Relaxed surfaces of Ba2Ru3O8 (C2/m)

Miller indices refer to the conventional cell with roughly a = 12.1 Å, b = 6.5 Å, c = 5.4 Å, beta = 110.6°. A slab's termination, or an adsorbate's site, needn't be the most stable one. Unless it was free, the lattice is the bulk crystal's, which may come from another functional.

A (100) slab with CO added as an adsorbate (16 Ba, 1 C, 65 O and 24 Ru atoms), relaxed in r2SCAN with the first 32 atoms held:
106
Lattice="10.7503 0 0 -0.1007 12.7605 0 0 0 26.3961" pbc="T T F"
Ba 3.272 0.041 6.957
Ba 8.646 0.044 6.956
Ba 3.22 6.422 6.957
Ba 8.596 6.423 6.957
O 0.133 0.027 7.928
O 5.509 0.029 7.929
O 0.084 6.406 7.927
O 5.458 6.409 7.928
O 2.252 1.862 8.126
O 7.626 1.866 8.125
O 5.019 3.203 8.121
O 10.393 3.2 8.12
O 2.228 4.595 8.123
O 7.605 4.599 8.127
O 2.2 8.244 8.124
O 7.575 8.247 8.123
O 4.967 9.584 8.12
O 10.342 9.581 8.119
O 2.176 10.976 8.124
O 7.554 10.979 8.126
Ru 0.577 1.607 9.084
Ru 5.952 1.609 9.085
Ru 3.269 3.218 9.113
Ru 8.644 3.218 9.114
Ru 0.562 4.829 9.078
Ru 5.937 4.832 9.079
Ru 0.526 7.987 9.083
Ru 5.9 7.99 9.083
Ru 3.218 9.599 9.112
Ru 8.593 9.598 9.112
Ru 0.51 11.21 9.078
Ru 5.886 11.212 9.079
O 4.303 1.823 10.112
O 9.677 1.82 10.11
O 1.455 3.232 10.1
O 6.83 3.235 10.101
O 4.279 4.59 10.112
O 9.656 4.588 10.115
O 4.252 8.206 10.111
O 9.627 8.201 10.109
O 1.405 9.612 10.101
O 6.781 9.615 10.102
O 4.229 10.969 10.114
O 9.605 10.965 10.116
O 1.094 0.027 10.185
O 6.467 0.03 10.187
O 1.045 6.409 10.183
O 6.418 6.412 10.185
Ba 3.215 0.008 11.584
Ba 8.586 0.004 11.585
Ba 3.166 6.395 11.585
Ba 8.538 6.393 11.587
Ba 0.018 3.205 12.308
Ba 5.389 3.208 12.303
Ba -0.033 9.585 12.3
Ba 5.342 9.591 12.304
O 9.662 1.373 13.738
O 2.173 3.193 13.66
O 7.52 3.193 13.689
O 2.067 9.577 13.733
O 7.448 9.571 13.726
O 4.311 1.379 13.762
O 4.282 5.025 13.758
O 9.65 5.025 13.755
O 1.728 6.373 13.783
O 7.103 6.37 13.791
O 4.256 7.789 13.789
O 9.631 7.791 13.796
O 4.221 11.379 13.795
O 9.603 11.37 13.801
O 1.673 12.734 13.783
O 7.044 12.739 13.792
Ru 5.338 0.002 14.782
Ru 10.705 0.004 14.766
Ru 2.661 1.616 14.779
Ru 8.033 1.613 14.793
Ru 2.624 4.768 14.79
Ru 8.001 4.768 14.802
Ru 5.29 6.38 14.776
Ru 10.665 6.379 14.774
Ru 2.605 7.992 14.815
Ru 7.978 7.991 14.819
Ru 7.936 11.147 14.827
Ru 2.565 11.156 14.827
O 0.959 1.399 15.693
O 0.949 4.975 15.734
O 3.582 0.03 15.773
O 8.965 0.031 15.768
O 6.356 1.373 15.752
O 6.328 4.986 15.751
O 3.539 6.389 15.765
O 8.918 6.39 15.77
O 0.943 7.709 15.779
O 6.306 7.72 15.78
O 0.902 11.419 15.805
O 6.274 11.398 15.787
O 3.108 3.19 15.931
O 8.504 3.19 15.937
O 3.043 9.574 15.977
O 8.4 9.572 15.984
Ba 5.327 3.177 16.942
Ba 10.658 9.539 16.936
Ba 5.289 9.551 16.939
Ba -0.025 3.175 16.965
C 1.163 12.075 18.356
O 1.474 0.422 18.462

A (100) slab with CO added as an adsorbate (16 Ba, 1 C, 65 O and 24 Ru atoms), relaxed in r2SCAN with the first 32 atoms held:
106
Lattice="10.7503 0 0 -0.1007 12.7605 0 0 0 26.3961" pbc="T T F"
Ba 3.272 0.041 6.957
Ba 8.646 0.044 6.956
Ba 3.22 6.422 6.957
Ba 8.596 6.423 6.957
O 0.133 0.027 7.928
O 5.509 0.029 7.929
O 0.084 6.406 7.927
O 5.458 6.409 7.928
O 2.252 1.862 8.126
O 7.626 1.866 8.125
O 5.019 3.203 8.121
O 10.393 3.2 8.12
O 2.228 4.595 8.123
O 7.605 4.599 8.127
O 2.2 8.244 8.124
O 7.575 8.247 8.123
O 4.967 9.584 8.12
O 10.342 9.581 8.119
O 2.176 10.976 8.124
O 7.554 10.979 8.126
Ru 0.577 1.607 9.084
Ru 5.952 1.609 9.085
Ru 3.269 3.218 9.113
Ru 8.644 3.218 9.114
Ru 0.562 4.829 9.078
Ru 5.937 4.832 9.079
Ru 0.526 7.987 9.083
Ru 5.9 7.99 9.083
Ru 3.218 9.599 9.112
Ru 8.593 9.598 9.112
Ru 0.51 11.21 9.078
Ru 5.886 11.212 9.079
O 4.302 1.823 10.111
O 9.677 1.82 10.11
O 1.455 3.232 10.1
O 6.83 3.235 10.102
O 4.279 4.591 10.112
O 9.656 4.587 10.115
O 4.253 8.206 10.112
O 9.626 8.2 10.109
O 1.405 9.612 10.101
O 6.781 9.615 10.102
O 4.229 10.968 10.114
O 9.604 10.966 10.115
O 1.095 0.027 10.184
O 6.465 0.03 10.187
O 1.046 6.409 10.183
O 6.419 6.412 10.185
Ba 3.215 0.007 11.582
Ba 8.584 0.006 11.583
Ba 3.167 6.396 11.584
Ba 8.538 6.392 11.587
Ba 0.023 3.206 12.309
Ba 5.387 3.209 12.302
Ba -0.035 9.585 12.299
Ba 5.344 9.592 12.304
O 9.655 1.379 13.731
O 2.181 3.2 13.657
O 7.514 3.199 13.692
O 2.063 9.582 13.733
O 7.451 9.574 13.725
O 4.313 1.378 13.761
O 4.288 5.031 13.762
O 9.652 5.025 13.757
O 1.73 6.373 13.784
O 7.104 6.372 13.792
O 4.253 7.795 13.79
O 9.631 7.79 13.793
O 4.222 11.378 13.801
O 9.604 11.376 13.796
O 1.673 12.738 13.778
O 7.043 12.74 13.793
Ru 5.339 0.002 14.784
Ru 10.703 0.011 14.76
Ru 2.663 1.618 14.776
Ru 8.031 1.617 14.792
Ru 2.627 4.771 14.792
Ru 8.001 4.771 14.804
Ru 5.291 6.386 14.778
Ru 10.666 6.379 14.773
Ru 2.603 7.996 14.815
Ru 7.981 7.994 14.818
Ru 7.938 11.149 14.827
Ru 2.562 11.161 14.827
O 0.954 1.41 15.678
O 0.953 4.975 15.735
O 3.58 0.035 15.774
O 8.966 0.037 15.765
O 6.355 1.373 15.754
O 6.332 4.994 15.757
O 3.539 6.395 15.768
O 8.92 6.395 15.771
O 0.939 7.71 15.777
O 6.306 7.728 15.778
O 0.899 11.43 15.804
O 6.279 11.398 15.789
O 3.111 3.19 15.93
O 8.503 3.191 15.939
O 3.033 9.578 15.979
O 8.411 9.574 15.98
Ba 5.33 3.183 16.941
Ba 10.668 9.545 16.938
Ba 5.279 9.556 16.937
Ba -0.025 3.177 16.967
C 1.149 12.108 18.341
O 1.392 0.468 18.434

A (100) slab with H2O added as an adsorbate (16 Ba, 2 H, 65 O and 24 Ru atoms), relaxed in r2SCAN with the first 32 atoms held:
107
Lattice="10.7503 0 0 -0.1007 12.7605 0 0 0 26.3961" pbc="T T F"
Ba 3.272 0.041 6.957
Ba 8.646 0.044 6.956
Ba 3.22 6.422 6.957
Ba 8.596 6.423 6.957
O 0.133 0.027 7.928
O 5.509 0.029 7.929
O 0.084 6.406 7.927
O 5.458 6.409 7.928
O 2.252 1.862 8.126
O 7.626 1.866 8.125
O 5.019 3.203 8.121
O 10.393 3.2 8.12
O 2.228 4.595 8.123
O 7.605 4.599 8.127
O 2.2 8.244 8.124
O 7.575 8.247 8.123
O 4.967 9.584 8.12
O 10.342 9.581 8.119
O 2.176 10.976 8.124
O 7.554 10.979 8.126
Ru 0.577 1.607 9.084
Ru 5.952 1.609 9.085
Ru 3.269 3.218 9.113
Ru 8.644 3.218 9.114
Ru 0.562 4.829 9.078
Ru 5.937 4.832 9.079
Ru 0.526 7.987 9.083
Ru 5.9 7.99 9.083
Ru 3.218 9.599 9.112
Ru 8.593 9.598 9.112
Ru 0.51 11.21 9.078
Ru 5.886 11.212 9.079
O 4.304 1.825 10.113
O 9.676 1.819 10.111
O 1.456 3.232 10.103
O 6.832 3.235 10.102
O 4.281 4.587 10.116
O 9.657 4.584 10.117
O 4.252 8.203 10.109
O 9.627 8.202 10.109
O 1.403 9.613 10.1
O 6.779 9.615 10.1
O 4.228 10.97 10.111
O 9.602 10.969 10.114
O 1.091 0.027 10.185
O 6.47 0.031 10.186
O 1.04 6.408 10.185
O 6.423 6.412 10.183
Ba 3.212 0.014 11.585
Ba 8.586 0.008 11.592
Ba 3.159 6.389 11.581
Ba 8.55 6.39 11.578
Ba 0.011 3.196 12.303
Ba 5.406 3.198 12.304
Ba -0.045 9.594 12.3
Ba 5.342 9.591 12.31
O 2.125 3.194 13.726
O 7.53 3.184 13.703
O 4.239 7.762 13.735
O 2.085 9.565 13.685
O 7.484 9.564 13.676
O 4.212 11.408 13.741
O 4.303 1.401 13.785
O 9.678 1.388 13.791
O 4.283 5 13.779
O 9.681 5.01 13.788
O 7.108 6.341 13.766
O 1.733 6.353 13.799
O 9.64 7.771 13.78
O 9.588 11.387 13.78
O 1.66 12.755 13.784
O 7.045 12.751 13.794
Ru 5.303 6.369 14.737
Ru 2.65 1.605 14.813
Ru 8.025 1.605 14.816
Ru 2.62 4.753 14.823
Ru 8.01 4.762 14.809
Ru 10.676 6.383 14.789
Ru 2.616 8.004 14.783
Ru 7.986 7.988 14.787
Ru 2.572 11.15 14.791
Ru 7.925 11.14 14.809
Ru 5.232 12.756 14.777
Ru 10.605 12.752 14.783
O 6.342 4.993 15.743
O 6.279 7.734 15.697
O 6.245 11.356 15.74
O 3.579 0 15.757
O 0.982 1.344 15.777
O 6.353 1.357 15.777
O 0.972 5.009 15.792
O 3.556 6.414 15.793
O 8.915 6.404 15.769
O 0.946 7.747 15.768
O 0.902 11.366 15.753
O 8.852 12.759 15.776
O 3.094 9.582 15.914
O 3.105 3.18 15.973
O 8.482 3.189 15.966
O 8.397 9.556 15.954
Ba 10.715 3.167 16.942
Ba 10.633 9.563 16.925
Ba 5.349 3.201 16.959
Ba 5.286 9.488 17.032
H 3.788 6.772 17.226
O 3.96 7.12 18.188
H 3.07 7.144 18.55

A (100) slab with H2O added as an adsorbate (16 Ba, 2 H, 65 O and 24 Ru atoms), relaxed in r2SCAN with the first 32 atoms held:
107
Lattice="10.7503 0 0 -0.1007 12.7605 0 0 0 26.3961" pbc="T T F"
Ba 3.272 0.041 6.957
Ba 8.646 0.044 6.956
Ba 3.22 6.422 6.957
Ba 8.596 6.423 6.957
O 0.133 0.027 7.928
O 5.509 0.029 7.929
O 0.084 6.406 7.927
O 5.458 6.409 7.928
O 2.252 1.862 8.126
O 7.626 1.866 8.125
O 5.019 3.203 8.121
O 10.393 3.2 8.12
O 2.228 4.595 8.123
O 7.605 4.599 8.127
O 2.2 8.244 8.124
O 7.575 8.247 8.123
O 4.967 9.584 8.12
O 10.342 9.581 8.119
O 2.176 10.976 8.124
O 7.554 10.979 8.126
Ru 0.577 1.607 9.084
Ru 5.952 1.609 9.085
Ru 3.269 3.218 9.113
Ru 8.644 3.218 9.114
Ru 0.562 4.829 9.078
Ru 5.937 4.832 9.079
Ru 0.526 7.987 9.083
Ru 5.9 7.99 9.083
Ru 3.218 9.599 9.112
Ru 8.593 9.598 9.112
Ru 0.51 11.21 9.078
Ru 5.886 11.212 9.079
O 4.306 1.827 10.108
O 9.674 1.808 10.106
O 1.45 3.233 10.092
O 6.827 3.236 10.102
O 4.286 4.577 10.108
O 9.654 4.588 10.109
O 4.26 8.226 10.119
O 9.63 8.205 10.11
O 1.411 9.611 10.099
O 6.782 9.615 10.118
O 4.232 10.965 10.123
O 9.61 10.959 10.122
O 1.101 0.027 10.181
O 6.451 0.029 10.195
O 1.053 6.409 10.176
O 6.391 6.414 10.191
Ba 3.229 0.018 11.538
Ba 3.208 6.394 11.53
Ba 8.51 6.402 11.582
Ba 8.466 12.742 11.589
Ba 0.012 3.185 12.321
Ba 0.018 9.558 12.305
Ba 5.329 9.606 12.322
Ba 5.425 3.168 12.363
O 2.327 3.116 13.408
O 9.669 1.278 13.644
O 7.646 3.146 13.628
O 4.338 5.099 13.632
O 9.631 5.071 13.603
O 4.386 1.23 13.733
O 1.77 6.407 13.675
O 2.153 9.531 13.742
O 1.75 12.623 13.725
O 7.128 6.365 13.846
O 9.593 7.826 13.776
O 9.585 11.297 13.78
O 7.059 12.668 13.895
O 4.398 7.867 14.025
O 7.238 9.552 14.016
O 4.384 11.232 14.196
Ru 2.697 1.607 14.617
Ru 2.665 4.752 14.603
Ru 10.672 6.345 14.66
Ru 10.636 12.719 14.693
Ru 8.141 1.634 14.813
Ru 8.079 4.699 14.788
Ru 5.365 6.295 14.843
Ru 2.611 7.926 14.838
Ru 5.483 0.011 14.927
Ru 8.01 7.934 14.92
Ru 2.543 11.062 14.867
Ru 8.008 11.128 14.961
O 0.987 1.418 15.504
O 0.947 4.855 15.462
O 6.386 1.506 15.723
O 3.141 3.183 15.697
O 6.349 4.79 15.661
O 3.518 6.255 15.729
O 9.001 6.31 15.73
O 0.923 7.613 15.733
O 9.077 0.051 15.761
O 8.772 3.175 15.819
O 0.885 11.387 15.767
O 3.528 0.08 15.917
O 6.463 7.472 15.996
O 2.838 9.494 16.105
O 8.548 9.525 16.065
O 6.496 11.561 16.068
Ba 5.286 9.507 16.465
H 3.321 0.218 16.848
Ba 0.057 9.468 17.013
Ba 0.612 3.156 17.168
Ba 5.095 3.206 17.163
O 2.849 2.732 18.588
H 2.85 2.529 19.529

A (100) slab with H2O added as an adsorbate (16 Ba, 2 H, 65 O and 24 Ru atoms), relaxed in r2SCAN with the first 32 atoms held:
107
Lattice="10.7503 0 0 -0.1007 12.7605 0 0 0 26.3961" pbc="T T F"
Ba 3.272 0.041 6.957
Ba 8.646 0.044 6.956
Ba 3.22 6.422 6.957
Ba 8.596 6.423 6.957
O 0.133 0.027 7.928
O 5.509 0.029 7.929
O 0.084 6.406 7.927
O 5.458 6.409 7.928
O 2.252 1.862 8.126
O 7.626 1.866 8.125
O 5.019 3.203 8.121
O 10.393 3.2 8.12
O 2.228 4.595 8.123
O 7.605 4.599 8.127
O 2.2 8.244 8.124
O 7.575 8.247 8.123
O 4.967 9.584 8.12
O 10.342 9.581 8.119
O 2.176 10.976 8.124
O 7.554 10.979 8.126
Ru 0.577 1.607 9.084
Ru 5.952 1.609 9.085
Ru 3.269 3.218 9.113
Ru 8.644 3.218 9.114
Ru 0.562 4.829 9.078
Ru 5.937 4.832 9.079
Ru 0.526 7.987 9.083
Ru 5.9 7.99 9.083
Ru 3.218 9.599 9.112
Ru 8.593 9.598 9.112
Ru 0.51 11.21 9.078
Ru 5.886 11.212 9.079
O 4.301 1.822 10.11
O 9.68 1.824 10.113
O 1.456 3.232 10.098
O 6.828 3.235 10.104
O 4.276 4.594 10.11
O 9.658 4.584 10.118
O 4.256 8.21 10.113
O 9.624 8.197 10.107
O 1.403 9.612 10.104
O 6.783 9.615 10.099
O 4.233 10.963 10.116
O 9.602 10.969 10.114
O 1.092 0.028 10.185
O 6.468 0.03 10.187
O 1.042 6.408 10.184
O 6.421 6.413 10.185
Ba 8.589 0.018 11.585
Ba 3.163 6.41 11.578
Ba 8.541 6.379 11.589
Ba 3.115 12.754 11.573
Ba 0.045 3.205 12.316
Ba 5.366 3.211 12.304
Ba -0.064 9.584 12.298
Ba 5.374 9.589 12.307
O 2.223 3.2 13.632
O 4.327 1.335 13.727
O 7.489 3.19 13.701
O 4.293 5.072 13.73
O 2.021 9.576 13.741
O 7.499 9.567 13.711
O 9.654 1.406 13.76
O 9.641 4.992 13.779
O 1.725 6.351 13.787
O 7.107 6.377 13.79
O 4.237 7.826 13.796
O 9.649 7.754 13.796
O 4.215 11.348 13.801
O 9.622 11.404 13.794
O 7.049 12.718 13.791
O 1.673 12.757 13.772
Ru 2.691 1.61 14.746
Ru 10.713 0.038 14.774
Ru 8.012 1.611 14.797
Ru 2.654 4.775 14.777
Ru 7.975 4.766 14.81
Ru 10.667 6.341 14.784
Ru 5.288 6.41 14.771
Ru 2.581 7.993 14.816
Ru 8.002 7.986 14.818
Ru 7.964 11.143 14.825
Ru 2.542 11.156 14.822
Ru 5.239 12.73 14.772
O 6.334 1.336 15.746
O 0.995 1.443 15.696
O 0.979 4.92 15.73
O 6.303 5.014 15.748
O 3.578 0.029 15.769
O 8.968 0.039 15.768
O 3.539 6.407 15.757
O 8.916 6.375 15.779
O 0.926 7.675 15.791
O 6.317 7.751 15.768
O 6.293 11.361 15.777
O 0.901 11.453 15.799
O 3.253 3.189 15.875
O 8.411 3.183 15.978
O 2.978 9.576 15.994
O 8.469 9.567 15.964
Ba -0.036 9.559 16.928
Ba 5.241 9.552 16.924
Ba 5.488 3.166 17.036
Ba 10.667 3.174 17.001
H 2.788 2.689 17.251
H 2.556 1.31 17.847
O 2.606 2.23 18.146

A (100) slab with H2O added as an adsorbate (16 Ba, 2 H, 65 O and 24 Ru atoms), relaxed in r2SCAN with the first 32 atoms held:
107
Lattice="10.7503 0 0 -0.1007 12.7605 0 0 0 26.3961" pbc="T T F"
Ba 3.272 0.041 6.957
Ba 8.646 0.044 6.956
Ba 3.22 6.422 6.957
Ba 8.596 6.423 6.957
O 0.133 0.027 7.928
O 5.509 0.029 7.929
O 0.084 6.406 7.927
O 5.458 6.409 7.928
O 2.252 1.862 8.126
O 7.626 1.866 8.125
O 5.019 3.203 8.121
O 10.393 3.2 8.12
O 2.228 4.595 8.123
O 7.605 4.599 8.127
O 2.2 8.244 8.124
O 7.575 8.247 8.123
O 4.967 9.584 8.12
O 10.342 9.581 8.119
O 2.176 10.976 8.124
O 7.554 10.979 8.126
Ru 0.577 1.607 9.084
Ru 5.952 1.609 9.085
Ru 3.269 3.218 9.113
Ru 8.644 3.218 9.114
Ru 0.562 4.829 9.078
Ru 5.937 4.832 9.079
Ru 0.526 7.987 9.083
Ru 5.9 7.99 9.083
Ru 3.218 9.599 9.112
Ru 8.593 9.598 9.112
Ru 0.51 11.21 9.078
Ru 5.886 11.212 9.079
O 4.304 1.825 10.113
O 9.676 1.82 10.111
O 1.456 3.232 10.103
O 6.832 3.235 10.102
O 4.281 4.588 10.116
O 9.657 4.584 10.117
O 4.252 8.203 10.109
O 9.626 8.202 10.109
O 1.403 9.613 10.1
O 6.78 9.615 10.1
O 4.228 10.97 10.111
O 9.602 10.969 10.113
O 1.091 0.027 10.185
O 6.469 0.031 10.186
O 1.04 6.408 10.185
O 6.423 6.412 10.183
Ba 3.212 0.014 11.584
Ba 8.586 0.008 11.59
Ba 3.16 6.39 11.582
Ba 8.55 6.39 11.579
Ba 0.012 3.196 12.303
Ba 5.406 3.198 12.304
Ba -0.047 9.593 12.299
Ba 5.344 9.59 12.31
O 2.13 3.194 13.722
O 7.532 3.185 13.701
O 4.24 7.765 13.74
O 2.079 9.563 13.689
O 7.484 9.562 13.677
O 4.21 11.404 13.741
O 4.304 1.398 13.782
O 9.679 1.388 13.787
O 4.286 5.002 13.78
O 9.681 5.011 13.787
O 7.108 6.341 13.767
O 1.733 6.352 13.798
O 9.641 7.772 13.784
O 9.588 11.387 13.779
O 1.661 12.755 13.783
O 7.045 12.751 13.792
Ru 5.304 6.369 14.74
Ru 2.652 1.604 14.811
Ru 8.026 1.605 14.814
Ru 2.622 4.753 14.822
Ru 8.011 4.762 14.809
Ru 10.677 6.382 14.79
Ru 2.614 8.003 14.785
Ru 7.987 7.988 14.79
Ru 2.57 11.149 14.792
Ru 7.926 11.14 14.809
Ru 5.232 12.755 14.776
Ru 10.605 12.753 14.781
O 6.342 4.991 15.744
O 6.281 7.733 15.702
O 6.246 11.357 15.738
O 8.953 -0.001 15.774
O 0.982 1.346 15.774
O 6.353 1.357 15.773
O 0.973 5.003 15.788
O 3.556 6.413 15.796
O 8.917 6.404 15.772
O 0.947 7.74 15.775
O 0.901 11.369 15.754
O 3.478 12.759 15.755
O 3.086 9.581 15.919
O 3.108 3.179 15.971
O 8.484 3.188 15.964
O 8.399 9.557 15.955
Ba 10.716 3.167 16.945
Ba 10.635 9.562 16.924
Ba 5.35 3.196 16.959
Ba 5.282 9.492 17.028
H 3.766 6.783 17.227
O 3.914 7.154 18.185
H 3.013 7.235 18.506

A (100) slab (16 Ba, 64 O and 24 Ru atoms), relaxed in r2SCAN with the first 32 atoms held:
104
Lattice="10.7503 0 0 -0.1007 12.7605 0 0 0 26.3961" pbc="T T F"
Ba 3.272 0.041 6.957
Ba 8.646 0.044 6.956
Ba 3.22 6.422 6.957
Ba 8.596 6.423 6.957
O 0.133 0.027 7.928
O 5.509 0.029 7.929
O 0.084 6.406 7.927
O 5.458 6.409 7.928
O 2.252 1.862 8.126
O 7.626 1.866 8.125
O 5.019 3.203 8.121
O 10.393 3.2 8.12
O 2.228 4.595 8.123
O 7.605 4.599 8.127
O 2.2 8.244 8.124
O 7.575 8.247 8.123
O 4.967 9.584 8.12
O 10.342 9.581 8.119
O 2.176 10.976 8.124
O 7.554 10.979 8.126
Ru 0.577 1.607 9.084
Ru 5.952 1.609 9.085
Ru 3.269 3.218 9.113
Ru 8.644 3.218 9.114
Ru 0.562 4.829 9.078
Ru 5.937 4.832 9.079
Ru 0.526 7.987 9.083
Ru 5.9 7.99 9.083
Ru 3.218 9.599 9.112
Ru 8.593 9.598 9.112
Ru 0.51 11.21 9.078
Ru 5.886 11.212 9.079
O 4.303 1.823 10.112
O 9.678 1.822 10.111
O 1.456 3.233 10.101
O 6.831 3.235 10.102
O 4.279 4.59 10.113
O 9.656 4.586 10.116
O 4.252 8.204 10.111
O 9.626 8.199 10.108
O 1.404 9.613 10.101
O 6.78 9.615 10.1
O 4.228 10.969 10.114
O 9.603 10.967 10.114
O 1.094 0.027 10.185
O 6.469 0.03 10.186
O 1.045 6.408 10.184
O 6.419 6.412 10.185
Ba 3.214 0.01 11.586
Ba 8.589 0.011 11.586
Ba 3.164 6.393 11.586
Ba 8.538 6.388 11.586
Ba 0.019 3.204 12.305
Ba 5.39 3.205 12.302
Ba -0.037 9.584 12.299
Ba 5.342 9.586 12.302
O 2.144 3.188 13.701
O 7.507 3.188 13.705
O 2.078 9.568 13.704
O 7.463 9.566 13.703
O 4.305 1.39 13.775
O 9.674 1.395 13.775
O 4.279 5.013 13.771
O 9.652 5.006 13.777
O 1.725 6.359 13.787
O 7.099 6.361 13.786
O 4.249 7.78 13.779
O 9.628 7.772 13.78
O 4.223 11.384 13.777
O 9.602 11.388 13.777
O 1.673 12.745 13.786
O 7.049 12.741 13.788
Ru 10.711 -0.001 14.775
Ru 2.656 1.608 14.804
Ru 8.026 1.608 14.804
Ru 2.621 4.765 14.81
Ru 7.991 4.766 14.811
Ru 5.285 6.38 14.775
Ru 10.662 6.376 14.776
Ru 2.6 7.989 14.803
Ru 7.98 7.987 14.804
Ru 2.564 11.146 14.809
Ru 7.943 11.145 14.811
Ru 5.236 12.756 14.775
O 3.587 0.012 15.767
O 8.963 0.016 15.768
O 0.978 1.358 15.757
O 6.352 1.352 15.762
O 0.955 4.994 15.762
O 6.325 4.998 15.763
O 3.536 6.399 15.768
O 8.914 6.394 15.771
O 0.927 7.728 15.765
O 6.302 7.731 15.761
O 0.9 11.385 15.766
O 6.277 11.379 15.765
O 3.105 3.187 15.958
O 8.467 3.188 15.961
O 3.038 9.569 15.962
O 8.423 9.567 15.96
Ba 5.34 3.174 16.938
Ba 10.703 3.175 16.931
Ba 5.276 9.554 16.926
Ba 10.663 9.555 16.931
